Relaxed point defects in KYS2 (R-3m)

Each is one defect in a periodic cell, named by the atoms that it adds and removes. Nearby atoms may have rearranged, and its site needn't be the most stable one. Unless it was free, the lattice is the bulk crystal's, which may come from another functional.

S in place of one Y atom (K12S25Y11, charge -5), loosely relaxed in r2SCAN+rVV10:
48
Lattice="-8.0504 2.3239 -7.2667 -2.0126 -8.1338 -7.2667 -10.063 1.162 7.2667" pbc="T T T"
Y -10.008 -3.413 -10.88
S -10.092 -5.776 -9.367
S -6.106 -5.772 -9.414
S -11.963 -2.252 -9.363
S -8.047 -2.325 -9.417
K -16.103 -4.643 -7.281
K -9.96 -1.029 -7.276
K -4.147 -4.677 -7.223
K -12.017 -4.621 -7.157
K -13.991 -1.074 -7.21
K -8.142 -4.662 -7.146
K -6.128 -1.478 -7.12
S -7.299 -6.93 -5.43
S -14.117 -3.416 -5.154
S -10.039 -3.23 -5.175
S -3.839 -6.976 -5.07
S -18.111 -3.482 -5.114
S -12.078 0.06 -5.065
S -6.004 -3.471 -4.986
S -8.062 0.033 -5.032
Y -14.096 -5.748 -3.689
Y -14.283 1.543 -3.682
Y -6.011 -5.795 -3.572
Y -12.068 -2.351 -3.631
Y -16.129 -2.254 -3.636
Y -3.965 -2.273 -3.621
Y -10.104 1.188 -3.61
Y -6.07 1.186 -3.58
Y -8.113 -2.399 -3.544
S -14.148 -1.171 -2.261
S -1.921 -1.113 -2.206
S -12.281 -4.537 -2.093
S -10.086 -1.123 -2.077
S -6.014 -1.112 -2.097
S -12.059 2.373 -2.099
S -7.853 -4.549 -2.015
S -16.072 1.863 -1.622
K -12.425 -0.092 -0.16
K -11.964 -6.915 -0.07
K -10.098 -3.533 -0.068
K -3.746 -0.103 -0.117
K -8.071 0.098 0.099
S -10.782 1.153 1.777
S -8.072 -2.394 2.07
S -12.1 -2.319 2.137
S -14.268 1.167 2.193
S -8.029 0.98 2.95
Y -9.807 -0.77 3.55

S in place of one Y atom (K12S25Y11, charge -2, atomic moments summing to 0.7 μB), loosely relaxed in r2SCAN+rVV10:
48
Lattice="-8.0504 2.3239 -7.2667 -2.0126 -8.1338 -7.2667 -10.063 1.162 7.2667" pbc="T T T"
Y -10.035 -3.465 -10.913
S -10.021 -5.787 -9.411
S -6.024 -5.791 -9.428
S -12.01 -2.302 -9.435
S -8.025 -2.327 -9.426
K -16.076 -4.606 -7.316
K -11.996 -4.547 -7.277
K -13.987 -1.103 -7.253
K -10.01 -1.095 -7.268
K -8.085 -4.672 -7.177
K -4.121 -4.605 -7.196
K -6.047 -1.271 -7.195
S -7.878 -7.042 -5.18
S -10.037 -3.311 -5.178
S -3.965 -6.957 -5.103
S -18.076 -3.466 -5.135
S -14.052 -3.489 -5.131
S -6.028 -3.482 -5.08
S -12.026 0.027 -5.094
S -8.005 0.041 -5.105
S -11.252 -6.548 -3.775
Y -16.071 -2.309 -3.653
Y -11.987 -2.336 -3.663
Y -14.051 1.24 -3.664
Y -13.996 -5.78 -3.584
Y -6.117 -5.814 -3.6
Y -8.092 -2.394 -3.601
Y -4.007 -2.314 -3.632
Y -10.017 1.185 -3.632
Y -6.004 1.172 -3.646
S -14.093 -1.166 -2.206
S -2.006 -1.161 -2.151
S -5.986 -1.119 -2.165
S -7.873 -4.548 -2.052
S -10.033 -1.114 -2.111
S -12.015 2.32 -2.112
S -12.259 -4.435 -1.984
S -16.003 2.055 -1.98
K -11.993 -6.925 -0.055
K -10.014 -3.491 -0.05
K -12.228 -0.091 -0.11
K -7.931 0.024 -0.004
K -3.935 0.01 -0.003
S -10.29 1.051 1.785
S -8.035 -2.29 2.134
S -12.045 -2.315 2.157
S -14.064 1.184 2.16
Y -9.996 -1.109 3.679

S in place of one Y atom (K12S25Y11, charge -4, atomic moments summing to 0.7 μB), loosely relaxed in r2SCAN+rVV10:
48
Lattice="-8.0504 2.3239 -7.2667 -2.0126 -8.1338 -7.2667 -10.063 1.162 7.2667" pbc="T T T"
Y -10.025 -3.422 -10.886
S -10.093 -5.778 -9.378
S -6.107 -5.779 -9.401
S -11.993 -2.27 -9.373
S -8.052 -2.315 -9.433
K -16.148 -4.626 -7.3
K -9.983 -1.038 -7.278
K -8.152 -4.66 -7.155
K -12.02 -4.639 -7.152
K -4.122 -4.637 -7.232
K -13.992 -1.083 -7.211
K -6.115 -1.411 -7.139
S -7.432 -7.005 -5.392
S -14.124 -3.436 -5.15
S -10.056 -3.234 -5.174
S -3.93 -6.953 -5.067
S -18.119 -3.476 -5.11
S -8.064 0.042 -5.05
S -12.092 0.059 -5.05
S -6.023 -3.484 -5.015
Y -14.082 -5.743 -3.654
Y -12.069 -2.358 -3.626
Y -8.121 -2.384 -3.566
Y -16.122 -2.271 -3.623
Y -3.972 -2.282 -3.629
Y -10.1 1.188 -3.611
Y -6.069 1.182 -3.596
Y -14.25 1.438 -3.641
Y -6.047 -5.776 -3.534
S -14.143 -1.137 -2.229
S -1.932 -1.133 -2.205
S -12.269 -4.546 -2.082
S -10.093 -1.121 -2.086
S -6.008 -1.117 -2.12
S -12.077 2.362 -2.089
S -7.867 -4.53 -2.019
S -16.158 1.93 -1.718
K -10.093 -3.53 -0.067
K -12.338 -0.071 -0.103
K -3.778 -0.09 -0.114
K -12.014 -6.906 -0.043
K -8.066 0.049 0.049
S -10.619 1.118 1.895
S -8.064 -2.387 2.088
S -12.077 -2.315 2.148
S -14.221 1.177 2.178
S -7.771 1.108 2.84
Y -9.823 -0.841 3.548

K in place of one S atom (K13S23Y12, charge +1), loosely relaxed in r2SCAN+rVV10:
48
Lattice="-8.0504 2.3239 -7.2667 -2.0126 -8.1338 -7.2667 -10.063 1.162 7.2667" pbc="T T T"
Y -10.069 -3.492 -10.945
S -6.039 -5.858 -9.417
S -12.07 -2.333 -9.433
S -8.094 -2.301 -9.414
K -10.036 -5.777 -7.514
K -16.172 -4.644 -7.29
K -12.582 -4.405 -7.267
K -10.075 -1.143 -7.291
K -7.538 -4.36 -7.247
S -8.071 -6.957 -5.219
S -10.061 -3.509 -5.216
S -4.028 -6.967 -5.142
S -18.131 -3.495 -5.107
S -14.178 -3.457 -5.054
S -5.943 -3.43 -5.056
S -12.08 -0.002 -5.129
S -8.047 -0.006 -5.141
Y -10.055 -5.805 -3.662
Y -6.03 -5.807 -3.671
Y -12.091 -2.325 -3.659
Y -8.044 -2.319 -3.669
Y -14.099 1.149 -3.66
Y -10.057 1.164 -3.699
Y -6.045 1.16 -3.678
Y -14.077 -5.814 -3.648
Y -16.147 -2.348 -3.575
Y -3.97 -2.292 -3.614
S -12.061 -4.655 -2.197
S -8.045 -4.647 -2.187
S -14.095 -1.164 -2.156
S -10.079 -1.173 -2.206
S -6.041 -1.155 -2.165
S -1.969 -1.138 -2.158
S -16.099 2.34 -2.198
S -12.093 2.315 -2.21
K -14.011 -3.49 -0.021
K -10.094 -3.546 -0.024
K -6.033 -3.482 -0.017
K -8.084 -0.542 0.001
K -12.087 -0.006 -0.032
K -4.014 -0.019 -0.025
K -16.069 0.07 -0.022
S -10.029 1.184 2.045
S -8.072 -2.412 2.207
S -12.065 -2.336 2.158
S -14.094 1.176 2.157
Y -10.061 -1.15 3.617
K -10.062 1.161 7.255

K in place of one S atom (K13S23Y12, charge +3), loosely relaxed in r2SCAN+rVV10:
48
Lattice="-8.0504 2.3239 -7.2667 -2.0126 -8.1338 -7.2667 -10.063 1.162 7.2667" pbc="T T T"
K -10.049 -5.804 -14.51
Y -10.052 -3.144 -11.179
S -6.161 -5.881 -9.393
S -11.975 -2.404 -9.419
S -8.176 -2.398 -9.395
K -10.113 -5.775 -9.083
K -4.042 -4.661 -7.272
K -16.096 -4.624 -7.285
K -10.053 -1.164 -7.261
K -6.057 -1.17 -7.27
K -12.34 -4.49 -7.055
K -7.811 -4.518 -7.043
S -12.263 -0.11 -5.218
S -8.035 -6.988 -5.115
S -10.07 -3.468 -5.119
S -3.935 -7.017 -5.003
S -18.201 -3.536 -4.99
S -14.181 -3.492 -5.004
S -5.955 -3.44 -5.019
S -8.044 0.094 -5.005
Y -10.369 0.98 -3.939
Y -5.747 1.003 -3.897
Y -14.02 -5.821 -3.568
Y -10.026 -5.789 -3.632
Y -6.023 -5.816 -3.611
Y -12.133 -2.375 -3.578
Y -8.047 -2.314 -3.612
Y -14.159 1.137 -3.579
Y -16.148 -2.349 -3.529
Y -3.995 -2.308 -3.544
S -10.036 -1.048 -2.193
S -6.053 -1.047 -2.152
S -11.956 2.288 -2.191
S -12.051 -4.649 -2.113
S -8.029 -4.64 -2.15
S -14.108 -1.173 -2.099
S -1.994 -1.152 -2.093
S -16.088 2.343 -2.114
K -12.018 0.037 -0.082
K -10.035 -3.489 -0.022
K -6.11 -3.529 -0.028
K -4.022 0.007 0.007
K -8.039 -0.292 0.201
S -12.056 -2.136 2.059
S -13.924 1.089 2.067
S -10.024 1.186 2.149
S -8.101 -2.395 2.259
Y -10.038 -1.094 3.696

K in place of one S atom (K13S23Y12, charge +2, atomic moments summing to 0.4 μB), loosely relaxed in r2SCAN+rVV10:
48
Lattice="-8.0504 2.3239 -7.2667 -2.0126 -8.1338 -7.2667 -10.063 1.162 7.2667" pbc="T T T"
Y -10.071 -3.386 -11.002
S -6.066 -5.871 -9.417
S -12.049 -2.35 -9.428
S -8.119 -2.32 -9.415
K -10.036 -5.779 -7.475
K -16.172 -4.633 -7.29
K -10.065 -1.136 -7.289
K -12.597 -4.399 -7.248
K -7.524 -4.352 -7.23
S -8.075 -6.955 -5.223
S -10.061 -3.513 -5.221
S -12.112 -0.02 -5.155
S -4.002 -6.981 -5.115
S -18.158 -3.51 -5.073
S -8.048 0.025 -5.114
S -14.188 -3.456 -5.045
S -5.936 -3.426 -5.042
Y -10.152 1.111 -3.763
Y -6.027 -5.809 -3.675
Y -12.107 -2.343 -3.65
Y -8.045 -2.316 -3.674
Y -14.122 1.145 -3.65
Y -5.955 1.106 -3.737
Y -14.057 -5.808 -3.642
Y -10.047 -5.8 -3.649
Y -16.148 -2.349 -3.566
Y -3.976 -2.297 -3.592
S -12.057 -4.652 -2.187
S -8.034 -4.641 -2.188
S -10.076 -1.148 -2.216
S -6.045 -1.125 -2.162
S -1.965 -1.135 -2.163
S -16.095 2.342 -2.188
S -12.071 2.305 -2.217
S -14.099 -1.168 -2.15
K -12.073 -6.97 -0.012
K -10.083 -3.551 -0.024
K -14.02 -3.496 -0.022
K -6.045 -3.489 -0.021
K -8.089 -0.562 0.02
K -12.084 -0.005 -0.048
K -4.003 -0.014 -0.023
K -16.078 0.065 -0.023
S -10.023 1.186 2.041
S -12.062 -2.295 2.131
S -14.055 1.158 2.131
S -8.076 -2.421 2.219
Y -10.046 -1.136 3.624

K in place of one Y atom (K13S24Y11, charge -1, atomic moments summing to 0.6 μB), relaxed in r2SCAN+rVV10:
48
Lattice="-8.0504 2.3239 -7.2667 -2.0126 -8.1338 -7.2667 -10.063 1.162 7.2667" pbc="T T T"
Y -10.056 -3.493 -10.904
S -10.056 -5.81 -9.395
S -6.06 -5.8 -9.438
S -8.054 -2.354 -9.44
S -12.024 -2.319 -9.414
K -16.114 -4.647 -7.308
K -10.014 -1.075 -7.317
K -12.058 -4.652 -7.232
K -8.074 -4.664 -7.234
K -4.122 -4.647 -7.219
K -6.084 -1.253 -7.221
K -13.998 -1.108 -7.245
S -7.833 -7.091 -5.203
S -10.055 -3.245 -5.208
S -3.999 -6.984 -5.101
S -18.116 -3.488 -5.146
S -14.094 -3.469 -5.144
S -6.049 -3.497 -5.091
S -12.047 0.022 -5.105
S -8.044 0.028 -5.099
Y -14.083 -5.816 -3.685
Y -16.124 -2.34 -3.665
K -10.06 -5.811 -3.636
Y -6.039 -5.809 -3.587
Y -12.067 -2.33 -3.644
Y -8.053 -2.334 -3.595
Y -4.022 -2.325 -3.637
Y -14.091 1.166 -3.629
Y -10.037 1.174 -3.608
Y -6.04 1.167 -3.637
S -14.113 -1.186 -2.169
S -1.997 -1.154 -2.18
S -6.006 -1.126 -2.15
S -12.288 -4.531 -2.071
S -10.073 -1.152 -2.132
S -16.105 2.079 -2.065
S -12.066 2.304 -2.128
S -7.855 -4.541 -2.049
K -3.925 -0.004 -0.055
K -12.048 -6.958 -0.039
K -10.064 -3.502 -0.04
K -12.162 -0.057 -0.028
K -8.046 0.012 0.033
S -10.253 1.052 2.044
S -12.103 -2.363 2.142
S -8.036 -2.336 2.127
S -14.136 1.154 2.14
Y -10.058 -1.155 3.589

Y in place of one S atom (K12S23Y13, charge +1, atomic moments summing to 1.3 μB), loosely relaxed in r2SCAN+rVV10:
48
Lattice="-8.0504 2.3239 -7.2667 -2.0126 -8.1338 -7.2667 -10.063 1.162 7.2667" pbc="T T T"
Y -10.065 -3.506 -11.287
S -5.973 -5.853 -9.428
S -11.992 -2.388 -9.351
S -8.168 -2.403 -9.365
Y -10.092 -3.859 -8.199
K -16.167 -4.667 -7.318
K -6.042 -1.173 -7.261
K -10.013 -0.791 -7.167
K -12.655 -4.937 -7.109
K -7.476 -4.883 -7.101
S -10.044 -3.557 -5.4
S -4.103 -7.035 -5.208
S -18.056 -3.536 -5.191
S -8.018 -7.033 -5.102
S -14.153 -3.452 -5.101
S -12.091 -0.001 -5.107
S -8.015 0.061 -5.053
S -5.948 -3.493 -5.048
Y -10.058 -5.862 -3.708
Y -12.088 -2.335 -3.701
Y -8.016 -2.33 -3.679
Y -6.02 -5.864 -3.611
Y -14.076 -5.82 -3.64
Y -16.14 -2.359 -3.629
Y -3.983 -2.31 -3.627
Y -14.14 1.105 -3.649
Y -10.093 1.17 -3.619
Y -5.971 1.169 -3.635
S -8.055 -4.664 -2.224
S -12.025 -4.646 -2.232
S -14.103 -1.219 -2.178
S -10.057 -1.199 -2.228
S -6.062 -1.165 -2.174
S -1.996 -1.147 -2.175
S -16.12 2.302 -2.179
S -12.148 2.268 -2.186
K -12.046 -6.954 -0.055
K -10.031 -3.481 -0.059
K -12.095 -0.068 -0.055
K -13.991 -3.498 -0.044
K -6.056 -3.486 -0.02
K -4.068 -0.072 -0.04
K -8.066 -0.001 -0.02
S -8.082 -2.372 2.15
S -12.078 -2.248 2.096
S -14.071 1.153 2.137
S -10.077 1.085 2.157
Y -10.073 -1.208 3.633

Y in place of one S atom (K12S23Y13, charge +3), loosely relaxed in r2SCAN+rVV10:
48
Lattice="-8.0504 2.3239 -7.2667 -2.0126 -8.1338 -7.2667 -10.063 1.162 7.2667" pbc="T T T"
Y -10.091 -3.527 -11.316
S -5.972 -5.859 -9.465
S -11.976 -2.461 -9.342
S -8.172 -2.459 -9.34
Y -10.07 -3.633 -8.072
K -16.18 -4.658 -7.327
K -6.031 -1.18 -7.244
K -12.644 -4.971 -7.141
K -7.453 -4.937 -7.102
K -10.004 -0.619 -7.121
S -10.042 -3.525 -5.412
S -4.097 -7.032 -5.192
S -18.087 -3.529 -5.161
S -8.053 -7.052 -5.11
S -14.137 -3.477 -5.118
S -12.109 -0.003 -5.103
S -5.933 -3.507 -5.038
S -8.008 0.082 -5.018
Y -10.057 -5.892 -3.675
Y -16.085 -2.377 -3.655
Y -12.124 -2.324 -3.667
Y -7.977 -2.308 -3.651
Y -5.94 1.145 -3.657
Y -6.089 -5.886 -3.631
Y -14.039 -5.82 -3.649
Y -3.977 -2.278 -3.645
Y -14.166 1.092 -3.647
Y -10.139 1.128 -3.636
S -8.067 -4.658 -2.237
S -12.007 -4.639 -2.243
S -14.12 -1.215 -2.171
S -10.059 -1.2 -2.245
S -6.02 -1.167 -2.168
S -1.991 -1.141 -2.194
S -16.14 2.283 -2.169
S -12.148 2.255 -2.206
K -12.039 -6.942 -0.068
K -14.005 -3.501 -0.078
K -10.014 -3.475 -0.087
K -12.101 -0.092 -0.058
K -6.079 -3.494 -0.01
K -4.063 -0.06 -0.042
K -8.061 -0.024 -0.036
S -12.08 -2.313 2.113
S -10.053 1.082 2.137
S -14.067 1.154 2.139
S -8.122 -2.389 2.166
Y -10.069 -1.158 3.606

Y in place of one S atom (K12S23Y13, charge +5), loosely relaxed in r2SCAN+rVV10:
48
Lattice="-8.0504 2.3239 -7.2667 -2.0126 -8.1338 -7.2667 -10.063 1.162 7.2667" pbc="T T T"
S -11.734 -4.745 -12.07
Y -9.686 -2.996 -11.58
Y -11.286 -4.726 -9.536
S -11.953 -2.347 -9.478
S -6.14 -5.876 -9.358
S -8.306 -2.554 -9.433
K -16.013 -4.652 -7.299
K -10.033 -1.194 -7.26
K -6.054 -1.199 -7.274
K -7.916 -4.649 -7.104
K -12.311 -4.526 -6.708
S -18.012 -3.552 -5.169
S -12.276 -0.168 -5.225
S -7.989 -7.051 -5.062
S -10.042 -3.488 -5.077
S -5.943 -3.484 -5.088
S -8.004 0.026 -5.084
S -14.195 -3.481 -4.933
Y -10.284 0.748 -4.009
Y -5.816 1.05 -3.804
Y -6.14 -5.727 -3.704
Y -3.984 -2.219 -3.651
Y -14.233 1.043 -3.664
Y -10.041 -5.813 -3.586
Y -8.004 -2.327 -3.635
Y -14.056 -5.817 -3.496
Y -16.113 -2.373 -3.494
Y -12.133 -2.417 -3.521
S -7.982 -4.667 -2.169
S -10.028 -1.104 -2.197
S -6.016 -1.111 -2.177
S -12.037 -4.68 -2.059
S -2.013 -1.193 -2.08
S -14.092 -1.14 -2.09
S -16.036 2.299 -2.112
S -11.599 2.396 -2.119
K -9.942 -3.435 -0.123
K -12.024 0.156 -0.12
K -14.094 -3.476 -0.029
K -6.15 -3.535 -0.008
K -4.022 -0.035 0.005
K -18.043 3.434 -0.008
K -8.042 -0.162 0.119
S -12.018 -1.934 1.926
S -13.974 1.17 2.096
S -10.029 1.182 2.218
S -8.163 -2.399 2.258
Y -10.041 -1.032 3.713

Y in place of one S atom (K12S23Y13, charge -1), loosely relaxed in r2SCAN+rVV10:
48
Lattice="-8.0504 2.3239 -7.2667 -2.0126 -8.1338 -7.2667 -10.063 1.162 7.2667" pbc="T T T"
Y -10.079 -3.474 -11.163
S -5.981 -5.87 -9.405
S -12.022 -2.388 -9.315
S -8.125 -2.383 -9.324
Y -10.062 -3.987 -8.323
K -16.151 -4.659 -7.308
K -6.037 -1.168 -7.258
K -10.026 -0.891 -7.201
K -12.567 -4.867 -7.12
K -7.565 -4.845 -7.101
S -10.041 -3.523 -5.402
S -4.067 -7.028 -5.241
S -18.08 -3.524 -5.221
S -8.004 -7.036 -5.111
S -14.163 -3.469 -5.108
S -5.953 -3.499 -5.069
S -12.086 0.001 -5.125
S -8.028 0.069 -5.08
Y -10.043 -5.844 -3.737
Y -12.078 -2.342 -3.731
Y -8.05 -2.33 -3.706
Y -5.962 -5.852 -3.593
Y -14.075 -5.823 -3.647
Y -16.183 -2.366 -3.613
Y -4 -2.334 -3.61
Y -14.12 1.105 -3.648
Y -10.081 1.198 -3.623
Y -5.999 1.196 -3.629
S -12.027 -4.645 -2.227
S -8.076 -4.647 -2.22
S -14.091 -1.208 -2.169
S -10.059 -1.172 -2.206
S -6.077 -1.151 -2.166
S -2.003 -1.161 -2.17
S -16.109 2.308 -2.186
S -12.139 2.263 -2.164
K -12.053 -6.953 -0.056
K -14.003 -3.498 -0.036
K -10.05 -3.482 -0.043
K -6.055 -3.497 -0.019
K -12.103 -0.064 -0.035
K -4.049 -0.076 -0.036
K -8.056 -0.039 0.002
S -8.079 -2.371 2.143
S -12.076 -2.275 2.099
S -10.07 1.09 2.135
S -14.075 1.164 2.14
Y -10.076 -1.214 3.641

Y in place of one S atom (K12S23Y13, charge -3, atomic moments summing to 1.4 μB), relaxed in r2SCAN+rVV10:
48
Lattice="-8.0504 2.3239 -7.2667 -2.0126 -8.1338 -7.2667 -10.063 1.162 7.2667" pbc="T T T"
Y -10.067 -3.518 -10.927
S -6.017 -5.802 -9.375
S -12.128 -2.297 -9.409
S -8.035 -2.267 -9.381
Y -9.968 -5.827 -8.716
K -16.117 -4.629 -7.286
K -10.101 -1.181 -7.303
K -12.332 -4.51 -7.169
K -7.778 -4.425 -7.142
S -8.077 -6.94 -5.201
S -4.067 -6.93 -5.202
S -10.065 -3.487 -5.17
S -18.066 -3.444 -5.21
S -8.048 -0.05 -5.239
S -12.097 0.002 -5.169
S -14.135 -3.441 -5.084
S -5.967 -3.428 -5.106
Y -10.076 -5.797 -3.672
Y -6.021 -5.796 -3.661
Y -12.053 -2.278 -3.657
Y -8.046 -2.266 -3.654
Y -14.052 1.181 -3.658
Y -6.057 1.181 -3.726
Y -14.124 -5.786 -3.635
Y -16.161 -2.347 -3.587
Y -4.008 -2.296 -3.63
Y -9.994 1.213 -3.64
S -12.078 -4.63 -2.172
S -8.062 -4.629 -2.181
S -10.072 -1.207 -2.153
S -16.099 2.348 -2.174
S -12.136 2.378 -2.164
S -6.051 -1.16 -2.136
S -14.079 -1.137 -2.143
S -2.014 -1.141 -2.137
K -12.083 -6.955 -0.011
K -10.085 -3.492 -0.015
K -6.065 -3.481 -0.014
K -14.037 -3.45 -0.009
K -12.018 0.049 -0.046
K -4.053 0.008 -0.029
K -16.053 0.051 -0.02
K -8.111 -0.315 0.126
S -12.054 -2.269 2.117
S -14.039 1.162 2.096
S -10.054 1.185 2.12
S -8.045 -2.374 2.193
Y -10.078 -1.173 3.639

Y in place of one S atom (K12S23Y13, charge +2, atomic moments summing to 0.7 μB), loosely relaxed in r2SCAN+rVV10:
48
Lattice="-8.0504 2.3239 -7.2667 -2.0126 -8.1338 -7.2667 -10.063 1.162 7.2667" pbc="T T T"
Y -10.085 -3.491 -11.336
S -5.983 -5.848 -9.448
S -11.986 -2.428 -9.36
S -8.155 -2.447 -9.355
Y -10.07 -3.768 -8.151
K -16.172 -4.659 -7.324
K -6.034 -1.178 -7.252
K -12.651 -4.958 -7.112
K -7.452 -4.931 -7.084
K -10.015 -0.71 -7.142
S -10.05 -3.527 -5.412
S -4.112 -7.041 -5.197
S -18.07 -3.544 -5.17
S -8.032 -7.05 -5.097
S -14.142 -3.47 -5.102
S -12.109 -0.001 -5.112
S -5.942 -3.499 -5.04
S -8.011 0.072 -5.042
Y -10.051 -5.872 -3.705
Y -12.095 -2.321 -3.686
Y -8.002 -2.315 -3.669
Y -5.948 1.143 -3.656
Y -6.056 -5.876 -3.615
Y -14.067 -5.824 -3.637
Y -16.109 -2.366 -3.643
Y -3.987 -2.292 -3.63
Y -14.146 1.101 -3.643
Y -10.121 1.134 -3.638
S -8.065 -4.654 -2.233
S -12.014 -4.64 -2.248
S -14.108 -1.216 -2.176
S -10.051 -1.202 -2.226
S -6.05 -1.171 -2.168
S -1.995 -1.148 -2.176
S -16.128 2.297 -2.174
S -12.134 2.264 -2.19
K -12.043 -6.939 -0.059
K -13.992 -3.5 -0.058
K -10.03 -3.484 -0.063
K -12.093 -0.073 -0.064
K -6.071 -3.496 -0.016
K -4.073 -0.067 -0.042
K -8.062 0.005 -0.024
S -12.08 -2.246 2.101
S -14.065 1.149 2.133
S -8.103 -2.378 2.166
S -10.075 1.083 2.162
Y -10.068 -1.176 3.625

Y in place of one S atom (K12S23Y13, charge +4, atomic moments summing to 0.4 μB), loosely relaxed in r2SCAN+rVV10:
48
Lattice="-8.0504 2.3239 -7.2667 -2.0126 -8.1338 -7.2667 -10.063 1.162 7.2667" pbc="T T T"
Y -10.09 -3.415 -11.325
S -5.995 -5.879 -9.473
S -11.965 -2.479 -9.334
S -8.197 -2.485 -9.321
Y -10.083 -3.584 -7.994
K -16.194 -4.639 -7.331
K -6.029 -1.186 -7.244
K -12.697 -4.97 -7.129
K -7.426 -4.924 -7.09
K -9.977 -0.575 -7.13
S -10.034 -3.496 -5.381
S -12.157 -0.041 -5.151
S -8.061 -7.053 -5.117
S -4.061 -7.038 -5.146
S -18.123 -3.539 -5.107
S -14.149 -3.474 -5.11
S -5.922 -3.509 -5.026
S -8.014 0.108 -4.993
Y -10.051 -5.891 -3.662
Y -12.149 -2.336 -3.65
Y -10.248 1.059 -3.72
Y -5.841 1.069 -3.746
Y -6.1 -5.894 -3.639
Y -14.015 -5.807 -3.644
Y -16.084 -2.383 -3.646
Y -7.963 -2.296 -3.642
Y -3.977 -2.275 -3.646
Y -14.184 1.084 -3.644
S -10.061 -1.195 -2.251
S -8.063 -4.653 -2.24
S -12.002 -4.638 -2.233
S -14.132 -1.215 -2.162
S -6 -1.152 -2.168
S -1.986 -1.133 -2.207
S -12.137 2.244 -2.222
S -16.138 2.282 -2.167
K -12.031 -6.929 -0.061
K -14.011 -3.508 -0.08
K -10.011 -3.486 -0.085
K -12.084 -0.091 -0.092
K -6.102 -3.508 -0.018
K -8.059 -0.095 -0.001
K -4.05 -0.049 -0.04
S -12.071 -2.273 2.08
S -14.002 1.134 2.089
S -10.039 1.09 2.132
S -8.131 -2.4 2.178
Y -10.058 -1.136 3.602

Y in place of one S atom (K12S23Y13, charge -2, atomic moments summing to 0.7 μB), relaxed in r2SCAN+rVV10:
48
Lattice="-8.0504 2.3239 -7.2667 -2.0126 -8.1338 -7.2667 -10.063 1.162 7.2667" pbc="T T T"
Y -10.076 -3.494 -10.975
S -5.99 -5.796 -9.386
S -12.121 -2.286 -9.422
S -8.063 -2.309 -9.395
Y -9.997 -5.794 -8.731
K -16.12 -4.634 -7.287
K -10.099 -1.186 -7.299
K -12.354 -4.489 -7.164
K -7.739 -4.456 -7.133
S -8.075 -6.951 -5.186
S -4.069 -6.926 -5.205
S -10.066 -3.494 -5.169
S -18.068 -3.444 -5.208
S -12.1 -0.001 -5.154
S -8.057 -0.043 -5.222
S -14.141 -3.45 -5.077
S -5.966 -3.424 -5.091
Y -10.066 -5.795 -3.665
Y -6.015 -5.796 -3.653
Y -14.055 1.175 -3.652
Y -6.076 1.192 -3.708
Y -14.122 -5.795 -3.634
Y -16.156 -2.348 -3.591
Y -12.057 -2.284 -3.65
Y -8.049 -2.266 -3.648
Y -4.003 -2.284 -3.631
Y -9.993 1.215 -3.643
S -12.066 -4.639 -2.176
S -8.056 -4.63 -2.185
S -10.073 -1.21 -2.159
S -16.102 2.342 -2.177
S -12.128 2.374 -2.17
S -6.051 -1.157 -2.141
S -14.072 -1.133 -2.147
S -2.004 -1.147 -2.136
K -12.08 -6.957 -0.01
K -10.079 -3.492 -0.021
K -6.066 -3.482 -0.013
K -14.033 -3.446 -0.016
K -16.062 0.048 -0.013
K -4.051 0.009 -0.029
K -12.018 0.056 -0.043
K -8.104 -0.323 0.119
S -12.058 -2.262 2.106
S -14.04 1.175 2.107
S -10.045 1.183 2.128
S -8.057 -2.37 2.199
Y -10.079 -1.171 3.638
